Relaxed crystal structures

InSnSiSb (P4/nmm), relaxed in r2SCAN+rVV10:
{"group": "P4/nmm", "origin": 2, "cell": {"a": 3.893, "c": 14.263}, "sites": [["In", "2c", 0.25, 0.25, 0.2358], ["Sn", "2c", 0.25, 0.25, 0.0366], ["Si", "2c", 0.25, 0.25, 0.5105], ["Sb", "2c", 0.25, 0.25, 0.6917]]}

InSnSiSb (R3m), relaxed in r2SCAN+rVV10:
{"group": "R3m", "cell": {"a": 4.409, "c": 21.897}, "sites": [["In", "3a", 0, 0, 0], ["Si", "3a", 0, 0, 0.1186], ["Sn", "3a", 0, 0, 0.4877], ["Sb", "3a", 0, 0, 0.6165]]}

InSnSiSb (P3), relaxed in r2SCAN+rVV10:
{"group": "P3", "cell": {"a": 7.864, "c": 36.668}, "sites": [["Si", "1a", 0, 0, 0.0325], ["Si", "3d", 0.4989, -0.0047, 0.0303], ["Si", "1a", 0, 0, 0.9678], ["Si", "3d", 0.4935, -0.001, 0.9657], ["Si", "1c", "2/3", "1/3", 0.0451], ["Si", "3d", 0.1593, 0.3329, 0.0533], ["Si", "1b", "1/3", "2/3", 0.9461], ["Si", "3d", 0.8463, 0.6698, 0.9459], ["Sn", "3d", 0.0272, 0.3323, 0.1211], ["In", "1c", "2/3", "1/3", 0.1163], ["Sn", "1a", 0, 0, 0.1536], ["Sn", "1b", "1/3", "2/3", 0.153], ["Sb", "1c", "2/3", "1/3", 0.2182], ["Sn", "1a", 0, 0, 0.2297], ["Sn", "1b", "1/3", "2/3", 0.2293], ["Sn", "3d", 0.6664, 0.0121, 0.2544], ["Sb", "3d", 0.667, 0.0032, 0.3317], ["In", "3d", 0.3318, -0.002, 0.3588], ["Sb", "3d", 0.3322, -0.002, 0.4353], ["In", "1a", 0, 0, 0.4624], ["In", "1b", "1/3", "2/3", 0.4635], ["In", "1c", "2/3", "1/3", 0.4617], ["Sb", "1a", 0, 0, 0.5388], ["Sb", "1b", "1/3", "2/3", 0.5401], ["Sb", "1c", "2/3", "1/3", 0.5383], ["In", "3d", 0.6687, 0.0024, 0.5662], ["Sb", "3d", 0.6735, 0.0063, 0.6427], ["In", "3d", 0.3341, -0.009, 0.6698], ["Sb", "3d", 0.335, -0.0134, 0.7464], ["In", "1a", 0, 0, 0.7668], ["In", "1b", "1/3", "2/3", 0.7841], ["In", "1c", "2/3", "1/3", 0.7692], ["Sn", "1a", 0, 0, 0.8418], ["Sn", "1b", "1/3", "2/3", 0.8697], ["Sn", "1c", "2/3", "1/3", 0.8445], ["Sn", "3d", 0.9632, 0.6717, 0.8778]]}

InSnSiSb (P1), relaxed in r2SCAN+rVV10:
{"group": "P1", "cell": {"a": 6.655, "b": 6.255, "c": 59.52, "alpha": 88.42, "beta": 88.44, "gamma": 90.28}, "sites": [["Si", "1a", 0.083, 0.3125, 0], ["Si", "1a", 0.0806, 0.6877, -0.0001], ["Si", "1a", 0.4141, 0.81, 0.0003], ["Si", "1a", 0.4143, 0.1853, 0.0004], ["Si", "1a", 0.5752, 0.301, 0.0325], ["Si", "1a", 0.5731, 0.679, 0.0328], ["Si", "1a", 0.9066, 0.8022, 0.0323], ["Si", "1a", 0.9095, 0.1797, 0.0321], ["Si", "1a", 0.5896, 0.3182, 0.9682], ["Si", "1a", 0.5893, 0.6958, 0.9679], ["Si", "1a", 0.9225, 0.819, 0.9676], ["Si", "1a", 0.9233, 0.1963, 0.9679], ["Si", "1a", 0.0562, 0.2941, 0.0652], ["Si", "1a", 0.056, 0.6785, 0.0655], ["Si", "1a", 0.3938, 0.7847, 0.0654], ["Si", "1a", 0.4016, 0.1722, 0.0651], ["Si", "1a", 0.0912, 0.326, 0.9351], ["Si", "1a", 0.095, 0.7148, 0.9345], ["Si", "1a", 0.4331, 0.8173, 0.9348], ["Si", "1a", 0.4371, 0.2059, 0.9354], ["In", "1a", 0.9516, 0.9832, 0.0944], ["Sn", "1a", 0.4797, 0.4712, 0.0957], ["Sb", "1a", 0.2055, 0.2229, 0.1251], ["Sb", "1a", 0.7123, 0.7267, 0.1253], ["In", "1a", 0.4518, 0.9728, 0.153], ["In", "1a", 0.96, 0.4712, 0.1532], ["Sb", "1a", 0.7012, 0.2116, 0.1807], ["Sb", "1a", 0.1982, 0.7157, 0.1812], ["In", "1a", 0.9412, 0.9568, 0.209], ["In", "1a", 0.4429, 0.4541, 0.2083], ["Sb", "1a", 0.1862, 0.1993, 0.2365], ["Sb", "1a", 0.6844, 0.697, 0.2365], ["In", "1a", 0.4286, 0.9407, 0.2642], ["In", "1a", 0.929, 0.4417, 0.2642], ["Sb", "1a", 0.6723, 0.1835, 0.292], ["Sb", "1a", 0.1718, 0.6842, 0.2921], ["In", "1a", 0.9152, 0.9271, 0.3198], ["In", "1a", 0.4155, 0.4265, 0.3197], ["Sb", "1a", 0.1587, 0.1696, 0.3476], ["Sb", "1a", 0.6584, 0.6693, 0.3476], ["In", "1a", 0.4019, 0.9122, 0.3753], ["In", "1a", 0.9019, 0.4125, 0.3753], ["Sb", "1a", 0.6449, 0.1552, 0.4031], ["Sb", "1a", 0.1453, 0.6549, 0.4032], ["In", "1a", 0.8884, 0.8979, 0.4308], ["In", "1a", 0.3884, 0.3977, 0.4309], ["Sb", "1a", 0.1312, 0.1401, 0.4587], ["Sb", "1a", 0.6319, 0.6408, 0.4587], ["In", "1a", 0.3748, 0.8832, 0.4863], ["In", "1a", 0.8748, 0.3833, 0.4863], ["Sb", "1a", 0.6167, 0.1272, 0.5142], ["Sb", "1a", 0.1192, 0.6246, 0.5142], ["In", "1a", 0.8613, 0.8687, 0.5415], ["In", "1a", 0.3611, 0.3685, 0.5423], ["Sb", "1a", 0.1019, 0.1093, 0.5698], ["Sb", "1a", 0.6068, 0.6132, 0.5698], ["In", "1a", 0.3476, 0.854, 0.5973], ["In", "1a", 0.8476, 0.3539, 0.5976], ["Sb", "1a", 0.5887, 0.0971, 0.6254], ["Sb", "1a", 0.0927, 0.5961, 0.6254], ["In", "1a", 0.8337, 0.8392, 0.6535], ["Sn", "1a", 0.3336, 0.339, 0.6543], ["Sn", "1a", 0.0728, 0.0769, 0.6811], ["Sn", "1a", 0.5808, 0.5873, 0.6811], ["Sn", "1a", 0.3198, 0.8248, 0.7087], ["Sn", "1a", 0.82, 0.3247, 0.7087], ["Sn", "1a", 0.5642, 0.066, 0.7367], ["Sn", "1a", 0.0615, 0.5693, 0.7367], ["Sn", "1a", 0.8057, 0.8102, 0.7647], ["Sn", "1a", 0.3063, 0.3106, 0.7642], ["Sn", "1a", 0.0489, 0.0555, 0.7923], ["Sn", "1a", 0.5492, 0.5508, 0.7924], ["Sn", "1a", 0.2923, 0.7966, 0.8197], ["Sn", "1a", 0.7928, 0.296, 0.8204], ["Sn", "1a", 0.5316, 0.0393, 0.848], ["Sn", "1a", 0.0404, 0.5381, 0.848], ["Sn", "1a", 0.7789, 0.7813, 0.8754], ["Sn", "1a", 0.28, 0.282, 0.8762], ["Sn", "1a", 0.0067, 0.0317, 0.9049], ["Sn", "1a", 0.5381, 0.5163, 0.9052]]}

InSnSiSb (Pm), relaxed in r2SCAN+rVV10:
{"group": "Pm", "cell": {"a": 6.587, "b": 4.378, "c": 85.385, "beta": 91.09}, "sites": [["Si", "1a", 0, 0, 0], ["Si", "1b", 0.5052, 0.5, -0.0007], ["Si", "1a", 0.3516, 0, 0.0069], ["Si", "1b", 0.8497, 0.5, 0.0086], ["Si", "1a", 0.3625, 0, 0.0347], ["Si", "1b", 0.8619, 0.5, 0.0359], ["Si", "1a", 0.7085, 0, 0.0437], ["Si", "1b", 0.2125, 0.5, 0.0431], ["Si", "1a", 0.7207, 0, 0.0713], ["Si", "1b", 0.224, 0.5, 0.0707], ["Si", "1a", 0.0723, 0, 0.0788], ["Si", "1b", 0.5689, 0.5, 0.0794], ["Si", "1a", 0.0841, 0, 0.1063], ["Si", "1b", 0.5808, 0.5, 0.107], ["Si", "1a", 0.4292, 0, 0.1154], ["Si", "1b", 0.932, 0.5, 0.1142], ["Si", "1a", 0.4426, 0, 0.1433], ["Si", "1b", 0.9417, 0.5, 0.1415], ["Si", "1a", 0.7931, 0, 0.1502], ["Si", "1b", 0.2864, 0.5, 0.1508], ["In", "1a", 0.9282, 0, 0.179], ["Sb", "1b", 0.1979, 0.5, 0.1803], ["In", "1b", 0.4592, 0.5, 0.2066], ["Sb", "1a", 0.717, 0, 0.207], ["In", "1a", 0.9631, 0, 0.2341], ["Sb", "1b", 0.2235, 0.5, 0.2338], ["In", "1b", 0.4686, 0.5, 0.2611], ["Sb", "1a", 0.7298, 0, 0.2613], ["In", "1a", 0.9757, 0, 0.2886], ["Sb", "1b", 0.2367, 0.5, 0.2884], ["In", "1b", 0.4823, 0.5, 0.3157], ["Sb", "1a", 0.7432, 0, 0.3158], ["In", "1a", 0.9891, 0, 0.3431], ["Sb", "1b", 0.25, 0.5, 0.343], ["In", "1b", 0.4957, 0.5, 0.3703], ["Sb", "1a", 0.7566, 0, 0.3703], ["In", "1a", 1.0025, 0, 0.3976], ["Sb", "1b", 0.2633, 0.5, 0.3976], ["In", "1b", 0.5092, 0.5, 0.4248], ["Sb", "1a", 0.77, 0, 0.4249], ["In", "1a", 1.0159, 0, 0.4521], ["Sb", "1b", 0.2767, 0.5, 0.4521], ["In", "1b", 0.5226, 0.5, 0.4794], ["Sb", "1a", 0.7834, 0, 0.4794], ["In", "1a", 1.0293, 0, 0.5067], ["Sb", "1b", 0.2901, 0.5, 0.5066], ["In", "1b", 0.5361, 0.5, 0.5339], ["Sb", "1a", 0.7969, 0, 0.534], ["In", "1a", 1.0427, 0, 0.5612], ["Sb", "1b", 0.3034, 0.5, 0.5612], ["In", "1b", 0.5496, 0.5, 0.5884], ["Sb", "1a", 0.8103, 0, 0.5885], ["In", "1a", 1.0561, 0, 0.6158], ["Sb", "1b", 0.3168, 0.5, 0.6156], ["In", "1b", 0.5629, 0.5, 0.6429], ["Sb", "1a", 0.8237, 0, 0.6431], ["In", "1a", 0.0721, 0, 0.6703], ["Sb", "1b", 0.3324, 0.5, 0.6702], ["In", "1b", 0.5664, 0.5, 0.6981], ["Sb", "1a", 0.8299, 0, 0.6973], ["Sn", "1a", 0.062, 0, 0.7255], ["Sn", "1b", 0.322, 0.5, 0.7245], ["Sn", "1b", 0.5558, 0.5, 0.7523], ["Sn", "1a", 0.817, 0, 0.7522], ["Sn", "1a", 0.065, 0, 0.7795], ["Sn", "1b", 0.326, 0.5, 0.7797], ["Sn", "1b", 0.5718, 0.5, 0.807], ["Sn", "1a", 0.8326, 0, 0.8069], ["Sn", "1a", 0.0781, 0, 0.8342], ["Sn", "1b", 0.3392, 0.5, 0.8343], ["Sn", "1b", 0.585, 0.5, 0.8615], ["Sn", "1a", 0.8461, 0, 0.8616], ["Sn", "1a", 0.0916, 0, 0.8889], ["Sn", "1b", 0.3525, 0.5, 0.8888], ["Sn", "1b", 0.5987, 0.5, 0.9161], ["Sn", "1a", 0.8593, 0, 0.9163], ["Sn", "1a", 0.1061, 0, 0.9435], ["Sn", "1b", 0.3644, 0.5, 0.9432], ["Sn", "1b", 0.6118, 0.5, 0.9701], ["Sn", "1a", 0.8759, 0, 0.9706]]}

InSnSiSb (Pc), relaxed in r2SCAN+rVV10:
{"group": "Pc", "cell": {"a": 42.187, "b": 7.826, "c": 7.55, "beta": 90}, "sites": [["Si", "2a", 0.003, -0.0103, 0.25], ["Si", "2a", 0.9942, 0.5118, 0.251], ["Si", "2a", 0.0289, 0.2681, 0.2515], ["Si", "2a", 0.0313, 0.2698, 0.7476], ["Si", "2a", 0.0598, 0.3438, 0.002], ["Si", "2a", 0.0608, 0.3448, 0.4965], ["Si", "2a", 0.9693, 0.0007, 0], ["Si", "2a", 0.962, 0.5009, 0.0009], ["Si", "2a", 0.9369, 0.2424, 0.0862], ["Si", "2a", 0.9369, 0.2415, 0.4145], ["In", "2a", 0.1115, 0.1719, 0.5715], ["Sb", "2a", 0.1124, 0.1755, 0.9525], ["In", "2a", 0.1673, 0.3422, 0.0816], ["Sb", "2a", 0.1685, 0.321, 0.4541], ["In", "2a", 0.2236, 0.1614, 0.5818], ["Sb", "2a", 0.2222, 0.1751, 0.9549], ["In", "2a", 0.2774, 0.3366, 0.0806], ["Sb", "2a", 0.2783, 0.3266, 0.4541], ["In", "2a", 0.3332, 0.1636, 0.5809], ["Sb", "2a", 0.3325, 0.173, 0.9544], ["In", "2a", 0.3875, 0.3361, 0.0808], ["Sb", "2a", 0.3882, 0.3272, 0.4543], ["In", "2a", 0.4432, 0.1638, 0.5807], ["Sb", "2a", 0.4425, 0.1729, 0.9543], ["In", "2a", 0.4973, 0.3372, 0.0815], ["Sb", "2a", 0.4984, 0.3261, 0.4549], ["In", "2a", 0.5531, 0.1591, 0.5826], ["Sb", "2a", 0.5526, 0.177, 0.9555], ["In", "2a", 0.6087, 0.3332, 0.0771], ["Sb", "2a", 0.6076, 0.3277, 0.452], ["Sn", "2a", 0.664, 0.1659, 0.5672], ["Sn", "2a", 0.6622, 0.1706, 0.9406], ["Sn", "2a", 0.7181, 0.3262, 0.0619], ["Sn", "2a", 0.7179, 0.3371, 0.4355], ["Sn", "2a", 0.7725, 0.1701, 0.5629], ["Sn", "2a", 0.7733, 0.1661, 0.9363], ["Sn", "2a", 0.8278, 0.332, 0.0636], ["Sn", "2a", 0.8275, 0.3332, 0.4369], ["Sn", "2a", 0.8825, 0.1701, 0.5603], ["Sn", "2a", 0.8827, 0.1702, 0.9399]]}

InSnSiSb (Pc), relaxed in r2SCAN+rVV10:
{"group": "Pc", "cell": {"a": 41.506, "b": 7.819, "c": 7.698, "beta": 92.66}, "sites": [["Si", "2a", 0.0045, -0.0018, 0.251], ["Si", "2a", 0.9952, 0.4941, 0.249], ["Si", "2a", 0.0329, 0.2653, 0.2601], ["Si", "2a", 0.031, 0.2736, 0.755], ["Si", "2a", 0.0616, 0.3419, 0.0131], ["Si", "2a", 0.0625, 0.3463, 0.517], ["Si", "2a", 0.971, 0.0055, 0.9927], ["Si", "2a", 0.9631, 0.5048, 0.991], ["Si", "2a", 0.9351, 0.2453, 0.9819], ["Si", "2a", 0.9361, 0.2336, 0.4861], ["Sn", "2a", 0.8978, 0.1817, 0.2248], ["Sn", "2a", 0.8971, 0.1774, 0.7241], ["In", "2a", 0.1142, 0.1728, 0.6009], ["Sb", "2a", 0.1151, 0.1727, 0.9755], ["In", "2a", 0.1705, 0.3411, 0.1218], ["Sb", "2a", 0.1715, 0.3231, 0.4907], ["In", "2a", 0.2272, 0.1628, 0.6362], ["Sb", "2a", 0.2259, 0.173, 0.0055], ["In", "2a", 0.2817, 0.3354, 0.149], ["Sb", "2a", 0.2825, 0.3284, 0.5193], ["In", "2a", 0.3381, 0.1648, 0.6636], ["Sb", "2a", 0.3375, 0.1712, 0.0334], ["In", "2a", 0.3931, 0.335, 0.1774], ["Sb", "2a", 0.3937, 0.329, 0.5476], ["In", "2a", 0.4493, 0.1648, 0.6914], ["Sb", "2a", 0.4488, 0.1713, 0.0613], ["In", "2a", 0.5041, 0.3362, 0.2057], ["Sb", "2a", 0.5052, 0.3278, 0.5759], ["In", "2a", 0.5605, 0.16, 0.7208], ["Sb", "2a", 0.5601, 0.1753, 0.0901], ["In", "2a", 0.6167, 0.333, 0.2297], ["Sb", "2a", 0.6157, 0.3287, 0.6009], ["Sn", "2a", 0.6727, 0.1655, 0.7347], ["Sn", "2a", 0.671, 0.1702, 0.1044], ["Sn", "2a", 0.7275, 0.3271, 0.2438], ["Sn", "2a", 0.7273, 0.3372, 0.614], ["Sn", "2a", 0.7824, 0.1685, 0.7593], ["Sn", "2a", 0.7832, 0.1656, 0.1282], ["Sn", "2a", 0.8379, 0.3338, 0.2741], ["Sn", "2a", 0.8375, 0.3337, 0.6426]]}

InSnSiSb (Pc), relaxed in r2SCAN+rVV10:
{"group": "Pc", "cell": {"a": 27.612, "b": 4.704, "c": 7.753, "beta": 94.12}, "sites": [["In", "2a", 0, 0.2447, 0], ["In", "2a", 0.1376, 0.2519, 0.3772], ["In", "2a", 0.2746, 0.251, 0.7542], ["In", "2a", 0.4117, 0.2484, 0.1322], ["Sn", "2a", 0.5492, 0.2792, 0.5046], ["Sn", "2a", 0.5828, 0.2177, 0.8515], ["Sn", "2a", 0.8626, 0.28, 0.6201], ["Sn", "2a", 0.898, 0.2229, 0.969], ["Si", "2a", 0.6761, 0.2741, 0.8765], ["Si", "2a", 0.7068, 0.443, 0.1536], ["Si", "2a", 0.7374, 0.0588, 0.3179], ["Si", "2a", 0.7688, 0.2262, 0.5958], ["Sb", "2a", 0.0358, 0.2547, 0.3493], ["Sb", "2a", 0.1728, 0.2486, 0.7262], ["Sb", "2a", 0.3099, 0.2485, 0.1032], ["Sb", "2a", 0.4468, 0.2528, 0.4811]]}
